Relaxed surfaces of CrWO6 (P21/c)

Miller indices refer to the conventional cell with roughly a = 7.7 Å, b = 7.4 Å, c = 7.6 Å, beta = 101.9°. A slab's termination, or an adsorbate's site, needn't be the most stable one. Unless it was free, the lattice is the bulk crystal's, which may come from another functional.

A (100) slab (8 Cr, 48 O and 8 W atoms), relaxed in r2SCAN+rVV10 with the first 32 atoms held:
64
Lattice="7.3592 0 0 0 7.7926 0 0 0 30.5575" pbc="T T F"
O 1.642 1.402 11.641
O 2.038 5.298 11.641
W 1.96 3.548 11.683
W 1.72 7.444 11.683
O 3.684 3.13 12.007
O 7.355 7.026 12.007
O 5.926 3.321 13.394
O 1.313 3.356 13.448
O 5.113 7.217 13.394
O 2.366 7.252 13.448
O 7.316 1.152 14.108
O 3.723 5.048 14.108
Cr 7.277 2.703 14.282
Cr 3.762 6.599 14.282
O 3.557 1.834 14.748
O 0.122 5.73 14.748
O 7.237 3.064 15.809
O 3.802 6.96 15.809
Cr 3.597 2.195 16.276
Cr 0.082 6.092 16.276
O 3.636 3.746 16.449
O 0.043 7.642 16.449
O 4.993 1.542 17.11
O 6.046 5.439 17.11
O 2.247 1.577 17.163
O 1.433 5.474 17.163
O 0.004 1.768 18.551
O 3.676 5.665 18.551
W 5.639 1.35 18.874
O 5.321 3.496 18.916
W 5.4 5.247 18.874
O 5.717 7.392 18.916
O 3.537 3.145 7.402
O 0.143 7.042 7.402
O 0.061 1.45 8.718
O 3.619 5.347 8.718
Cr 3.582 3.785 8.821
Cr 0.098 7.682 8.821
O 4.977 3.231 9.739
O 6.062 7.128 9.739
O 2.247 3.268 9.799
O 1.432 7.164 9.799
O 0 3.468 11.155
O 3.679 7.364 11.155
O 5.725 1.299 11.538
W 5.635 3.049 11.495
O 5.313 5.195 11.538
W 5.404 6.945 11.495
O 2.046 3.599 19.02
O 1.634 7.495 19.02
W 1.955 1.849 19.063
W 1.724 5.745 19.063
O 3.68 1.43 19.402
O 0 5.327 19.402
O 5.927 1.63 20.759
O 1.298 1.667 20.818
O 5.112 5.527 20.759
O 2.382 5.563 20.818
Cr 7.262 1.113 21.736
Cr 3.777 5.009 21.736
O 3.74 3.448 21.84
O 7.299 7.344 21.84
O 7.216 1.753 23.156
O 3.823 5.649 23.156

A (10-2) slab (12 Cr, 72 O and 12 W atoms), relaxed in r2SCAN+rVV10 with the first 44 atoms held:
96
Lattice="7.3592 0 0 0 15.3975 0 0 0 27.76" pbc="T T F"
Cr 3.597 6.259 11.485
Cr 0.082 13.958 11.485
O 0.122 0.128 11.575
O 3.557 7.827 11.575
O 2.038 3.229 12.048
O 5.321 3.357 11.978
O 1.642 10.927 12.048
O 5.717 11.056 11.978
Cr 3.762 0.327 12.541
O 7.237 6.458 12.451
Cr 7.277 8.025 12.541
O 3.802 14.157 12.451
O 3.636 5.65 12.922
O 0.043 13.349 12.922
O 2.366 0.939 13.405
O 5.113 1.001 13.386
O 1.313 8.638 13.405
O 5.926 8.699 13.386
O 7.355 2.385 13.6
O 3.684 10.084 13.6
W 5.4 2.898 13.667
W 5.639 10.597 13.667
W 1.72 2.575 14.093
W 1.96 10.274 14.093
O 3.676 3.088 14.16
O 0.004 10.787 14.16
O 1.433 4.473 14.374
O 6.046 4.534 14.355
O 2.247 12.171 14.374
O 4.993 12.233 14.355
O 3.723 7.522 14.838
O 7.316 15.221 14.838
Cr 0.082 5.147 15.219
Cr 3.597 12.845 15.219
O 0.122 6.714 15.309
O 3.557 14.413 15.309
O 5.717 2.245 15.712
O 5.321 9.944 15.712
O 1.642 2.116 15.782
O 2.038 9.815 15.782
O 3.802 5.346 16.185
O 7.237 13.044 16.185
Cr 3.762 6.913 16.275
Cr 7.277 14.611 16.275
O 7.216 2.033 7.149
O 3.823 9.732 7.149
O 5.678 4.611 8.193
O 5.361 12.31 8.193
Cr 7.268 1.544 8.628
Cr 3.771 9.242 8.628
O 3.751 7.678 8.667
O 7.288 15.377 8.667
O 1.325 2.264 9.416
O 2.354 9.963 9.416
O 5.941 2.205 9.519
O 5.098 9.904 9.519
O 3.625 3.606 9.781
W 5.603 4.093 9.793
O 0.054 11.304 9.781
W 5.436 11.792 9.793
O 0.044 4.294 10.261
O 3.635 11.993 10.261
W 1.918 3.744 10.404
W 1.761 11.443 10.404
O 2.218 5.619 10.608
O 4.985 5.708 10.61
O 1.461 13.318 10.608
O 6.054 13.406 10.61
O 3.718 0.918 11.092
O 7.321 8.616 11.092
O 0.038 4.556 16.668
O 3.641 12.254 16.668
O 2.375 7.465 17.15
O 5.141 7.553 17.152
O 1.305 15.163 17.15
O 5.898 15.252 17.152
W 5.598 1.729 17.356
W 5.441 9.428 17.356
O 3.724 1.179 17.499
O 7.315 8.878 17.499
W 1.923 1.38 17.967
O 7.305 1.868 17.979
W 1.756 9.079 17.967
O 3.734 9.567 17.979
O 2.262 3.268 18.241
O 1.418 10.967 18.241
O 5.005 3.209 18.344
O 6.034 10.908 18.344
Cr 3.589 3.93 19.132
O 3.609 5.494 19.093
Cr 0.091 11.629 19.132
O 0.071 13.192 19.093
O 1.998 0.862 19.567
O 1.681 8.561 19.567
O 3.536 3.44 20.611
O 0.143 11.139 20.611

A (10-1) slab (8 Cr, 48 O and 8 W atoms), relaxed in r2SCAN+rVV10 with the first 38 atoms held:
64
Lattice="7.3592 0 0 0 9.57 0 0 0 30.269" pbc="T T F"
O 1.433 2.469 11.76
O 6.046 2.532 11.768
O 1.642 9.319 12.138
O 5.717 9.465 12.123
O 1.313 6.682 12.494
O 5.926 6.745 12.501
Cr 0.082 2.759 12.802
O 3.684 7.937 13.237
O 3.723 5.095 13.378
O 0.122 4.167 13.496
W 5.639 8.383 13.5
O 3.802 2.566 13.769
W 1.96 7.92 13.766
O 0.043 1.638 13.887
O 0.004 8.366 14.028
Cr 3.762 3.973 14.463
O 4.993 0.051 14.771
O 2.247 9.557 14.764
O 2.038 6.838 15.142
O 5.321 6.984 15.127
O 2.366 4.2 15.498
O 5.113 4.264 15.505
Cr 3.597 0.278 15.806
O 7.355 5.455 16.241
O 7.316 2.613 16.382
O 3.557 1.686 16.5
W 5.4 5.901 16.503
O 7.237 0.084 16.773
W 1.72 5.438 16.769
O 3.636 8.726 16.891
O 3.676 5.884 17.032
Cr 7.277 1.492 17.467
O 1.433 7.076 17.768
O 6.046 7.139 17.775
O 1.642 4.356 18.146
O 5.717 4.502 18.131
O 1.313 1.719 18.502
O 5.926 1.783 18.509
O 3.815 7.634 7.744
O 5.435 2.533 9.095
Cr 3.811 8.268 9.167
O 2.387 9.287 9.416
O 5.115 9.376 9.378
O 0.086 0.966 10.145
O 3.837 7.146 10.259
O 7.311 7.538 10.336
W 5.444 1.424 10.36
W 1.769 0.834 10.804
O 3.616 1.461 10.812
O 7.231 5.024 10.797
Cr 7.27 6.443 11.456
Cr 0.089 7.378 18.813
O 3.744 2.79 19.457
W 5.59 3.417 19.465
O 0.128 8.797 19.472
W 1.915 2.827 19.909
O 0.049 6.283 19.933
O 3.522 6.675 20.01
O 7.273 3.286 20.124
O 2.244 4.445 20.891
O 4.972 4.535 20.853
Cr 3.548 5.553 21.102
O 1.924 1.718 21.174
O 3.544 6.187 22.525

A (100) slab (12 Cr, 72 O and 12 W atoms), relaxed in r2SCAN+rVV10 with the first 40 atoms held:
96
Lattice="7.3592 0 0 0 7.7926 0 0 0 37.9357" pbc="T T F"
Cr 7.277 2.703 14.282
Cr 3.762 6.599 14.282
O 3.557 1.834 14.748
O 0.122 5.73 14.748
O 7.237 3.064 15.809
O 3.802 6.96 15.809
Cr 3.597 2.195 16.276
Cr 0.082 6.092 16.276
O 3.636 3.746 16.449
O 0.043 7.642 16.449
O 4.993 1.542 17.11
O 6.046 5.439 17.11
O 2.247 1.577 17.163
O 1.433 5.474 17.163
O 0.004 1.768 18.551
O 3.676 5.665 18.551
W 5.639 1.35 18.874
O 5.321 3.496 18.916
W 5.4 5.247 18.874
O 5.717 7.392 18.916
O 2.038 3.6 19.02
O 1.642 7.497 19.02
W 1.96 1.85 19.062
W 1.72 5.746 19.062
O 3.684 1.432 19.385
O 7.355 5.328 19.385
O 5.926 1.623 20.772
O 1.313 1.658 20.826
O 5.113 5.519 20.772
O 2.366 5.554 20.826
O 3.723 3.35 21.487
O 7.316 7.247 21.487
Cr 7.277 1.005 21.66
Cr 3.762 4.901 21.66
O 3.557 0.136 22.126
O 0.122 4.033 22.126
O 7.237 1.366 23.188
O 3.802 5.263 23.188
Cr 3.597 0.498 23.654
Cr 0.082 4.394 23.654
O 3.535 3.143 7.402
O 0.145 7.039 7.402
O 0.059 1.447 8.72
O 3.621 5.344 8.72
Cr 3.583 3.782 8.822
Cr 0.097 7.679 8.822
O 4.977 3.226 9.738
O 6.061 7.122 9.738
O 2.248 3.265 9.801
O 1.431 7.161 9.801
O 0.002 3.473 11.153
O 3.678 7.37 11.153
O 5.734 1.296 11.534
W 5.64 3.046 11.493
O 5.305 5.193 11.534
W 5.399 6.943 11.493
O 1.627 1.4 11.647
O 2.052 5.296 11.647
W 1.965 3.546 11.685
W 1.715 7.443 11.685
O 3.684 3.116 12.012
O 7.355 7.012 12.012
O 5.928 3.32 13.389
O 1.31 3.357 13.448
O 5.11 7.216 13.389
O 2.369 7.253 13.448
O 7.314 1.152 14.11
O 3.725 5.048 14.11
O 3.634 2.049 23.826
O 0.046 5.945 23.826
O 6.049 3.74 24.488
O 1.431 3.777 24.547
O 4.99 7.636 24.488
O 2.249 7.673 24.547
O 0.004 0.084 25.924
O 3.675 3.981 25.924
O 5.307 1.8 26.289
W 5.394 3.55 26.251
O 5.732 5.696 26.289
W 5.645 7.447 26.251
W 1.96 0.154 26.443
O 2.055 1.904 26.401
W 1.72 4.05 26.443
O 1.625 5.8 26.401
O 7.357 3.623 26.782
O 3.681 7.52 26.782
O 5.111 3.832 28.135
O 5.928 7.728 28.135
O 2.382 3.87 28.198
O 1.298 7.767 28.198
Cr 3.777 3.314 29.114
Cr 7.262 7.21 29.114
O 3.738 1.753 29.216
O 7.3 5.649 29.216
O 7.214 0.057 30.534
O 3.824 3.953 30.534
